Relaxed surfaces of Th3P2N2 (R-3m)

Miller indices refer to the conventional cell with roughly a = 4.1 Å, c = 31.3 Å. A slab's termination, or an adsorbate's site, needn't be the most stable one. Unless it was free, the lattice is the bulk crystal's, which may come from another functional.

A (01-15) slab (6 N, 6 P and 9 Th atoms), relaxed in r2SCAN:
21
Lattice="4.0909 0 0 2.0454 12.0086 0 0 0 23.7084" pbc="T T F"
N 4.091 3.833 8.182
P 4.091 0.283 8.451
Th 2.045 2.792 8.641
Th 4.091 10.371 8.701
P 2.045 8.281 8.941
Th 4.091 5.783 9.231
N 2.045 4.853 9.936
N 2.045 2.054 10.887
Th 4.091 0.983 11.519
P 4.091 10.545 11.503
Th 2.045 8.525 11.854
Th 2.045 4.057 12.19
P 4.091 6.504 12.206
N 4.091 2.986 12.822
N 4.091 0.188 13.772
Th 4.091 11.267 14.477
P 2.045 8.769 14.768
Th 4.091 6.678 15.007
Th 4.091 2.249 15.067
P 2.045 4.758 15.257
N 2.045 1.208 15.526

A (01-15) slab with CO added as an adsorbate (1 C, 12 N, 1 O, 12 P and 18 Th atoms), relaxed in r2SCAN with the first 26 atoms held:
44
Lattice="8.1817 0 0 2.0454 12.0086 0 0 0 23.7084" pbc="T T F"
N 4.091 3.833 6.932
N 8.182 3.833 6.932
P 4.091 0.283 7.201
P 8.182 0.283 7.201
Th 2.045 2.792 7.391
Th 6.136 2.792 7.391
Th 4.091 10.371 7.451
Th 8.182 10.371 7.451
P 2.045 8.281 7.691
P 6.136 8.281 7.691
Th 4.091 5.783 7.981
Th 8.182 5.783 7.981
N 2.045 4.853 8.686
N 6.136 4.853 8.686
N 2.045 2.054 9.637
N 6.136 2.054 9.637
Th 4.091 0.983 10.269
Th 8.182 0.983 10.269
P 4.091 10.545 10.253
P 8.182 10.545 10.253
Th 2.045 8.525 10.604
Th 6.136 8.525 10.604
Th 2.045 4.057 10.94
Th 6.136 4.057 10.94
P 4.091 6.504 10.956
P 8.182 6.504 10.956
N 4.089 2.989 11.565
N 8.176 2.997 11.567
N 4.06 0.19 12.536
N 0.047 0.201 12.568
Th 4.1 11.151 13.248
Th 8.204 11.3 13.229
P 2.038 8.75 13.487
P 6.143 8.765 13.506
Th 4.111 2.293 13.781
Th 4.084 6.685 13.756
Th 8.186 6.689 13.754
Th 8.107 2.314 13.882
P 2.044 4.765 13.992
P 6.13 4.76 13.998
N 6.091 1.296 14.159
N 2.092 1.238 14.461
C 1.351 0.409 15.276
O 0.396 0.916 15.945

A (01-15) slab with CO added as an adsorbate (1 C, 12 N, 1 O, 12 P and 18 Th atoms), relaxed in r2SCAN with the first 26 atoms held:
44
Lattice="8.1817 0 0 2.0454 12.0086 0 0 0 23.7084" pbc="T T F"
N 4.091 3.833 6.932
N 8.182 3.833 6.932
P 4.091 0.283 7.201
P 8.182 0.283 7.201
Th 2.045 2.792 7.391
Th 6.136 2.792 7.391
Th 4.091 10.371 7.451
Th 8.182 10.371 7.451
P 2.045 8.281 7.691
P 6.136 8.281 7.691
Th 4.091 5.783 7.981
Th 8.182 5.783 7.981
N 2.045 4.853 8.686
N 6.136 4.853 8.686
N 2.045 2.054 9.637
N 6.136 2.054 9.637
Th 4.091 0.983 10.269
Th 8.182 0.983 10.269
P 4.091 10.545 10.253
P 8.182 10.545 10.253
Th 2.045 8.525 10.604
Th 6.136 8.525 10.604
Th 2.045 4.057 10.94
Th 6.136 4.057 10.94
P 4.091 6.504 10.956
P 8.182 6.504 10.956
N 4.091 2.988 11.574
N 8.181 2.988 11.572
N 4.084 0.191 12.528
N 8.189 0.191 12.528
Th 8.182 11.281 13.227
Th 4.091 11.286 13.254
P 2.014 8.778 13.506
P 6.17 8.777 13.506
Th 4.092 2.261 13.82
Th 8.182 2.262 13.82
Th 4.092 6.682 13.809
Th 8.183 6.658 13.755
P 2.041 4.751 14.019
P 6.143 4.751 14.021
N 2.046 1.233 14.275
N 6.137 1.218 14.272
C 4.105 8.763 15.445
O 4.107 9.743 16.053

A (01-15) slab with CO added as an adsorbate (1 C, 12 N, 1 O, 12 P and 18 Th atoms), relaxed in r2SCAN with the first 26 atoms held:
44
Lattice="8.1817 0 0 2.0454 12.0086 0 0 0 23.7084" pbc="T T F"
N 4.091 3.833 6.932
N 8.182 3.833 6.932
P 4.091 0.283 7.201
P 8.182 0.283 7.201
Th 2.045 2.792 7.391
Th 6.136 2.792 7.391
Th 4.091 10.371 7.451
Th 8.182 10.371 7.451
P 2.045 8.281 7.691
P 6.136 8.281 7.691
Th 4.091 5.783 7.981
Th 8.182 5.783 7.981
N 2.045 4.853 8.686
N 6.136 4.853 8.686
N 2.045 2.054 9.637
N 6.136 2.054 9.637
Th 4.091 0.983 10.269
Th 8.182 0.983 10.269
P 4.091 10.545 10.253
P 8.182 10.545 10.253
Th 2.045 8.525 10.604
Th 6.136 8.525 10.604
Th 2.045 4.057 10.94
Th 6.136 4.057 10.94
P 4.091 6.504 10.956
P 8.182 6.504 10.956
N 4.091 2.988 11.572
N 8.182 2.988 11.575
N 4.093 0.189 12.521
N 8.18 0.189 12.521
Th 4.091 11.273 13.228
Th 8.181 11.276 13.227
P 2.057 8.784 13.526
P 6.126 8.784 13.526
Th 4.091 2.254 13.818
Th 8.182 2.252 13.819
Th 4.092 6.668 13.76
Th 8.182 6.671 13.796
P 6.127 4.75 14.018
P 2.056 4.75 14.019
N 2.045 1.212 14.273
N 6.137 1.215 14.274
C 8.193 8.426 15.864
O 8.198 9.227 16.672

A (01-15) slab with CO added as an adsorbate (1 C, 12 N, 1 O, 12 P and 18 Th atoms), relaxed in r2SCAN with the first 26 atoms held:
44
Lattice="8.1817 0 0 2.0454 12.0086 0 0 0 23.7084" pbc="T T F"
N 4.091 3.833 6.932
N 8.182 3.833 6.932
P 4.091 0.283 7.201
P 8.182 0.283 7.201
Th 2.045 2.792 7.391
Th 6.136 2.792 7.391
Th 4.091 10.371 7.451
Th 8.182 10.371 7.451
P 2.045 8.281 7.691
P 6.136 8.281 7.691
Th 4.091 5.783 7.981
Th 8.182 5.783 7.981
N 2.045 4.853 8.686
N 6.136 4.853 8.686
N 2.045 2.054 9.637
N 6.136 2.054 9.637
Th 4.091 0.983 10.269
Th 8.182 0.983 10.269
P 4.091 10.545 10.253
P 8.182 10.545 10.253
Th 2.045 8.525 10.604
Th 6.136 8.525 10.604
Th 2.045 4.057 10.94
Th 6.136 4.057 10.94
P 4.091 6.504 10.956
P 8.182 6.504 10.956
N 4.083 2.983 11.582
N 8.189 2.988 11.579
N 4.099 0.183 12.526
N 8.178 0.2 12.524
Th 8.189 11.247 13.219
Th 4.089 11.28 13.219
P 2.053 8.823 13.46
P 6.149 8.822 13.541
Th 4.118 2.229 13.816
Th 8.153 2.232 13.812
Th 8.169 6.728 13.839
Th 4.172 6.778 13.868
P 2.052 4.686 14.003
P 6.134 4.76 14.002
N 2.045 1.242 14.252
N 6.141 1.191 14.281
C 1.906 6.078 15.288
O 2.941 6.44 15.907

A (01-15) slab with CO added as an adsorbate (1 C, 12 N, 1 O, 12 P and 18 Th atoms), relaxed in r2SCAN with the first 26 atoms held:
44
Lattice="8.1817 0 0 2.0454 12.0086 0 0 0 23.7084" pbc="T T F"
N 4.091 3.833 6.932
N 8.182 3.833 6.932
P 4.091 0.283 7.201
P 8.182 0.283 7.201
Th 2.045 2.792 7.391
Th 6.136 2.792 7.391
Th 4.091 10.371 7.451
Th 8.182 10.371 7.451
P 2.045 8.281 7.691
P 6.136 8.281 7.691
Th 4.091 5.783 7.981
Th 8.182 5.783 7.981
N 2.045 4.853 8.686
N 6.136 4.853 8.686
N 2.045 2.054 9.637
N 6.136 2.054 9.637
Th 4.091 0.983 10.269
Th 8.182 0.983 10.269
P 4.091 10.545 10.253
P 8.182 10.545 10.253
Th 2.045 8.525 10.604
Th 6.136 8.525 10.604
Th 2.045 4.057 10.94
Th 6.136 4.057 10.94
P 4.091 6.504 10.956
P 8.182 6.504 10.956
N 4.109 2.952 11.601
N 8.164 2.953 11.603
N 0.138 0.236 12.646
N 3.953 0.236 12.646
Th 4.092 11.03 13.115
Th 8.181 11.23 13.17
P 2.03 8.836 13.549
P 6.151 8.831 13.549
Th 4.084 6.717 13.7
Th 8.188 6.714 13.703
Th 4.183 2.322 13.776
Th 8.088 2.322 13.775
P 2.046 4.671 13.992
P 6.134 4.708 13.972
N 6.136 1.248 14.177
N 2.048 0.982 14.948
C 2.025 0.829 16.156
O 1.998 0.685 17.319
